Relaxed structures: Fm-3m CaO(100) on Pmn21 Cu2MgSiSe4(110)

6 cells of CaO(100) on 1 of Cu2MgSiSe4(110), with [011] along [001]; the film is strained by +2.4% and −4.2% in the plane and +0.5% along its normal. The learned potential PET-MAD placed the film on the substrate, for up to three pairs of terminations. DFT then relaxed up to 6 Å on each side of the interface, with the rest of the substrate held and the rest of the film rigid, and the same atoms of each slab alone.

The interface (48 Ca, 20 Cu, 10 Mg, 48 O, 40 Se and 10 Si atoms), relaxed in r2SCAN+rVV10:
176
Lattice="6.4949 0 0 0 10.4114 0 0 0 57.6" pbc="T T F"
Se 3.87 6.82 6.794
Se 0.899 9.459 7.366
Mg 6.12 7.321 7.819
Cu 3.121 8.767 7.85
Se 3.951 3.351 7.946
Se 0.945 5.288 8.546
Si 3.256 5.425 8.492
Cu 6.098 3.316 8.752
Se 4.296 10.219 9.275
Si 0.104 10.106 9.385
Se 0.978 1.758 9.794
Cu 3.428 2.023 9.823
Se 4.073 6.179 10.546
Cu 6.489 6.363 10.489
Se 0.73 8.609 11.028
Mg 3.321 8.623 11.043
Mg 0.078 2.631 12.019
Se 3.992 2.596 12.061
Cu 3.244 4.853 12.426
Se 0.858 5.069 12.43
Cu 6.491 9.427 13.166
Se 4.105 9.465 13.378
Si 3.304 1.177 13.722
Se 1.01 1.092 13.821
Se 4.258 5.825 14.375
Si 0.057 5.74 14.474
Se 0.858 7.864 14.817
Cu 3.244 7.901 15.03
Se 4.105 1.848 15.766
Cu 6.491 2.063 15.77
Se 0.745 4.321 16.135
Mg 3.325 4.285 16.177
Se 3.992 8.615 17.202
Mg 0.078 8.65 17.161
Cu 3.244 0.461 17.568
Se 0.858 0.676 17.572
Cu 6.491 5.034 18.308
Se 4.105 5.072 18.52
Si 3.304 7.195 18.864
Se 1.01 7.111 18.963
Se 4.258 1.432 19.517
Si 0.057 1.347 19.616
Se 0.858 3.471 19.959
Cu 3.244 3.509 20.172
Se 4.105 7.866 20.907
Cu 6.491 8.082 20.912
Se 0.745 10.339 21.277
Mg 3.325 10.304 21.319
Se 3.992 4.222 22.344
Mg 0.078 4.258 22.303
Cu 3.244 6.479 22.71
Se 0.858 6.695 22.714
Cu 6.491 0.641 23.45
Se 4.105 0.679 23.662
Si 3.304 2.803 24.006
Se 1.01 2.718 24.105
Se 4.258 7.451 24.658
Si 0.057 7.366 24.757
Se 0.858 9.489 25.101
Cu 3.244 9.527 25.313
Se 4.105 3.474 26.049
Cu 6.491 3.689 26.053
Se 0.728 5.94 26.411
Mg 3.282 5.873 26.365
Mg 0.069 10.277 27.438
Se 3.965 10.298 27.48
Se 0.849 2.326 27.825
Cu 3.245 2.202 27.977
Cu 0.053 6.569 28.621
Se 4.139 6.646 28.653
Si 3.315 8.756 29.038
Se 1.018 8.69 29.241
Cu 2.996 4.93 29.794
Si 0.1 3.059 29.867
Se 4.258 2.966 30.032
Se 0.765 5.151 30.412
Cu 6.3 10.072 30.742
Se 4.148 9.182 31.115
Se 0.756 1.651 31.531
Mg 3.417 1.134 31.715
O 3.629 1.019 33.652
Ca 5.325 2.713 34.04
Ca 2.016 6.12 34.032
Ca 5.262 6.128 34.036
Ca 1.975 2.742 34.12
O 3.645 4.388 34.136
O 0.393 7.861 34.129
Ca 1.99 9.527 34.067
Ca 5.294 9.546 34.066
O 0.39 4.415 34.194
O 3.635 7.846 34.188
O 0.399 0.841 34.264
O 5.244 2.638 36.439
O 2.045 9.608 36.447
O 5.237 9.61 36.448
Ca 0.392 0.911 36.482
Ca 3.642 0.925 36.49
O 2.038 2.644 36.461
Ca 0.388 4.41 36.482
Ca 3.647 4.405 36.457
O 2.011 6.124 36.467
O 5.271 6.128 36.468
Ca 0.394 7.849 36.462
Ca 3.64 7.847 36.468
O 0.394 0.92 38.864
O 3.641 0.92 38.864
Ca 2.017 2.655 38.864
Ca 5.265 2.655 38.864
O 0.394 4.39 38.864
O 3.641 4.39 38.864
Ca 2.017 6.125 38.864
Ca 5.265 6.125 38.864
O 0.394 7.861 38.864
O 3.641 7.861 38.864
Ca 2.017 9.596 38.864
Ca 5.265 9.596 38.864
Ca 0.394 0.92 41.273
Ca 3.641 0.92 41.273
O 2.017 2.655 41.273
O 5.265 2.655 41.273
Ca 0.394 4.39 41.273
Ca 3.641 4.39 41.273
O 2.017 6.125 41.273
O 5.265 6.125 41.273
Ca 0.394 7.861 41.273
Ca 3.641 7.861 41.273
O 2.017 9.596 41.273
O 5.265 9.596 41.273
O 0.394 0.92 43.682
O 3.641 0.92 43.682
Ca 2.017 2.655 43.682
Ca 5.265 2.655 43.682
O 0.394 4.39 43.682
O 3.641 4.39 43.682
Ca 2.017 6.125 43.682
Ca 5.265 6.125 43.682
O 0.394 7.861 43.682
O 3.641 7.861 43.682
Ca 2.017 9.596 43.682
Ca 5.265 9.596 43.682
Ca 0.394 0.92 46.092
Ca 3.641 0.92 46.092
O 2.017 2.655 46.092
O 5.265 2.655 46.092
Ca 0.394 4.39 46.092
Ca 3.641 4.39 46.092
O 2.017 6.125 46.092
O 5.265 6.125 46.092
Ca 0.394 7.861 46.092
Ca 3.641 7.861 46.092
O 2.017 9.596 46.092
O 5.265 9.596 46.092
O 0.393 0.919 48.478
O 3.64 0.919 48.478
Ca 2.019 2.654 48.489
Ca 5.266 2.654 48.489
O 0.393 4.39 48.478
O 3.64 4.39 48.478
Ca 2.019 6.124 48.489
Ca 5.266 6.124 48.489
O 0.393 7.86 48.478
O 3.64 7.86 48.478
Ca 2.019 9.595 48.489
Ca 5.266 9.595 48.489
O 2.017 2.652 50.83
O 5.264 2.652 50.83
O 2.017 6.122 50.83
O 5.264 6.122 50.83
O 2.017 9.593 50.83
O 5.264 9.593 50.83
Ca 0.395 0.917 50.865
Ca 3.642 0.917 50.865
Ca 0.395 4.387 50.865
Ca 3.642 4.387 50.865
Ca 0.395 7.857 50.865
Ca 3.642 7.857 50.865

The strained slab of Fm-3m CaO(100) alone (48 Ca and 48 O atoms), relaxed in r2SCAN+rVV10:
96
Lattice="6.4949 0 0 0 10.4114 0 0 0 30.24" pbc="T T F"
Ca 2.012 2.644 6.743
Ca 5.26 2.644 6.743
Ca 2.012 6.114 6.743
Ca 5.26 6.114 6.743
Ca 2.012 9.585 6.743
Ca 5.26 9.585 6.743
O 0.388 0.908 6.766
O 3.635 0.908 6.766
O 0.388 4.379 6.766
O 3.635 4.379 6.766
O 0.388 7.849 6.766
O 3.635 7.849 6.766
Ca 0.388 0.909 9.112
Ca 3.636 0.909 9.112
O 2.012 2.644 9.102
O 5.259 2.644 9.102
Ca 0.388 4.379 9.112
Ca 3.636 4.379 9.112
O 2.012 6.115 9.102
O 5.259 6.115 9.102
Ca 0.388 7.85 9.112
Ca 3.636 7.85 9.112
O 2.012 9.585 9.102
O 5.259 9.585 9.102
O 0.388 0.91 11.506
O 3.636 0.91 11.506
Ca 2.012 2.645 11.506
Ca 5.259 2.645 11.506
O 0.388 4.38 11.506
O 3.636 4.38 11.506
Ca 2.012 6.115 11.506
Ca 5.259 6.115 11.506
O 0.388 7.851 11.506
O 3.636 7.851 11.506
Ca 2.012 9.586 11.506
Ca 5.259 9.586 11.506
Ca 0.388 0.91 13.916
Ca 3.636 0.91 13.916
O 2.012 2.645 13.916
O 5.259 2.645 13.916
Ca 0.388 4.38 13.916
Ca 3.636 4.38 13.916
O 2.012 6.115 13.916
O 5.259 6.115 13.916
Ca 0.388 7.851 13.916
Ca 3.636 7.851 13.916
O 2.012 9.586 13.916
O 5.259 9.586 13.916
O 0.388 0.91 16.325
O 3.636 0.91 16.325
Ca 2.012 2.645 16.325
Ca 5.259 2.645 16.325
O 0.388 4.38 16.325
O 3.636 4.38 16.325
Ca 2.012 6.115 16.325
Ca 5.259 6.115 16.325
O 0.388 7.851 16.325
O 3.636 7.851 16.325
Ca 2.012 9.586 16.325
Ca 5.259 9.586 16.325
Ca 0.388 0.91 18.734
Ca 3.636 0.91 18.734
O 2.012 2.645 18.734
O 5.259 2.645 18.734
Ca 0.388 4.38 18.734
Ca 3.636 4.38 18.734
O 2.012 6.115 18.734
O 5.259 6.115 18.734
Ca 0.388 7.851 18.734
Ca 3.636 7.851 18.734
O 2.012 9.586 18.734
O 5.259 9.586 18.734
O 0.388 0.909 21.12
O 3.635 0.909 21.12
Ca 2.013 2.644 21.132
Ca 5.261 2.644 21.132
O 0.388 4.38 21.12
O 3.635 4.38 21.12
Ca 2.013 6.114 21.132
Ca 5.261 6.114 21.132
O 0.388 7.85 21.12
O 3.635 7.85 21.12
Ca 2.013 9.585 21.132
Ca 5.261 9.585 21.132
Ca 0.389 0.907 23.508
Ca 3.637 0.907 23.508
O 2.011 2.642 23.473
O 5.259 2.642 23.473
Ca 0.389 4.377 23.508
Ca 3.637 4.377 23.508
O 2.011 6.112 23.473
O 5.259 6.112 23.473
Ca 0.389 7.847 23.508
Ca 3.637 7.847 23.508
O 2.011 9.582 23.473
O 5.259 9.582 23.473
